Relaxed structures: Pm-3m BaMoO3(110) on P-4m2 Ga2AsP(100) [zincblende (110)]

1 cell of BaMoO3(110) on 1 of Ga2AsP(100), with [001] along [010]; the film is strained by −2.4% and −2.9% in the plane and +2.2% along its normal. The learned potential PET-MAD placed the film on the substrate, for up to three pairs of terminations. DFT then relaxed up to 6 Å on each side of the interface, with the rest of the substrate held and the rest of the film rigid, and the same atoms of each slab alone.

The interface (6 As, 5 Ba, 12 Ga, 5 Mo, 15 O and 6 P atoms), relaxed in r2SCAN+rVV10:
49
Lattice="3.9122 0 0 0 5.5611 0 0 0 51.2" pbc="T T F"
As 0 0.17 6.889
Ga 1.956 4.547 7.624
Ga 0.007 1.435 9.011
P 1.962 2.784 9.158
As 0.004 0.038 11.05
Ga 1.96 4.15 11.108
Ga 0 1.439 13.035
P 1.956 2.781 13.035
As 0 0 14.992
Ga 1.956 4.122 14.992
Ga 0 1.439 16.948
P 1.956 2.781 16.948
As 0 0 18.904
Ga 1.956 4.122 18.904
Ga 0 1.439 20.86
P 1.956 2.781 20.86
As 0 0 22.816
Ga 1.956 4.122 22.816
Ga 0.005 1.453 24.757
P 1.962 2.79 24.784
As 3.901 5.551 26.691
Ga 1.941 4.134 26.758
Ga 0.124 1.525 28.528
P 2.011 2.866 28.747
O 0.848 0.517 30.04
Ba 2.954 4.774 31.188
Mo 1.097 1.974 31.356
O 3.03 2.004 31.422
O 1.051 0.628 32.84
O 1.067 3.409 32.754
Ba 3.014 1.97 34.226
Mo 1.049 4.737 34.199
O 3.008 4.752 34.218
O 1.055 0.592 35.701
O 1.055 3.372 35.678
Mo 1.056 2.009 37.133
O 3.012 2.009 37.132
Ba 3.012 4.79 37.134
O 1.054 0.622 38.592
O 1.057 3.397 38.59
Ba 3.009 2.026 40.042
Mo 1.055 4.784 40.052
O 3.011 4.79 40.059
O 1.058 0.675 41.434
O 1.053 3.431 41.529
O 3.008 1.995 42.939
Mo 1.052 1.835 42.985
Ba 3.008 4.702 43.068
O 1.056 0.666 44.321

The strained slab of Pm-3m BaMoO3(110) alone (5 Ba, 5 Mo and 15 O atoms), relaxed in r2SCAN+rVV10:
25
Lattice="3.9122 0 0 0 5.5611 0 0 0 28" pbc="T T F"
O 1.062 0.613 6.851
Ba 3.017 4.697 8.021
Mo 1.061 1.835 8.163
O 3.018 1.964 8.181
O 1.062 3.4 9.587
O 1.062 0.666 9.76
Ba 3.018 1.983 11.086
Mo 1.062 4.736 11.063
O 3.018 4.751 11.067
O 1.062 3.37 12.529
O 1.062 0.589 12.573
Mo 1.062 2.003 13.996
O 3.018 2.003 13.996
Ba 3.018 4.784 13.997
O 1.059 0.615 15.455
O 1.063 3.391 15.454
Ba 3.015 2.019 16.906
Mo 1.061 4.777 16.916
O 3.017 4.784 16.923
O 1.064 0.669 18.297
O 1.059 3.425 18.393
Mo 1.058 1.828 19.848
O 3.014 1.989 19.802
Ba 3.014 4.695 19.932
O 1.061 0.66 21.185

The interface (6 As, 5 Ba, 12 Ga, 5 Mo, 15 O and 6 P atoms), relaxed in r2SCAN+rVV10:
49
Lattice="3.9122 0 0 0 5.5611 0 0 0 50.4" pbc="T T F"
P 1.956 2.947 6.531
Ga 3.911 1.808 7.072
Ga 1.962 4.116 8.599
As 0.005 5.553 8.643
Ga 0.002 1.444 10.613
P 1.958 2.796 10.6
As 0 0 12.56
Ga 1.956 4.122 12.56
Ga 0 1.439 14.517
P 1.956 2.781 14.517
As 0 0 16.473
Ga 1.956 4.122 16.473
Ga 0 1.439 18.429
P 1.956 2.781 18.429
As 0 0 20.385
Ga 1.956 4.122 20.385
Ga 0 1.439 22.341
P 1.956 2.781 22.341
As 0.007 0.019 24.32
Ga 1.963 4.147 24.268
P 1.948 2.78 26.193
Ga 3.899 1.465 26.294
Ga 2.067 4.228 28.017
As 0.039 0.103 28.303
O 2.76 3.273 29.573
Ba 0.976 1.972 30.787
Mo 3.011 4.717 30.919
O 1.034 4.749 30.989
O 2.985 0.581 32.327
O 2.967 3.36 32.403
O 1.015 1.929 33.79
Mo 2.968 1.914 33.77
Ba 1.02 4.709 33.795
O 2.973 0.549 35.25
O 2.973 3.331 35.27
Ba 1.018 1.965 36.705
O 1.018 4.746 36.703
Mo 2.974 4.746 36.704
O 2.975 0.572 38.162
O 2.971 3.358 38.163
O 1.017 1.966 39.631
Mo 2.973 1.959 39.623
Ba 1.015 4.762 39.613
O 2.976 3.412 41.005
O 2.971 0.607 41.1
O 1.014 4.732 42.51
Ba 1.014 1.877 42.64
Mo 2.97 4.571 42.556
O 2.974 3.403 43.893
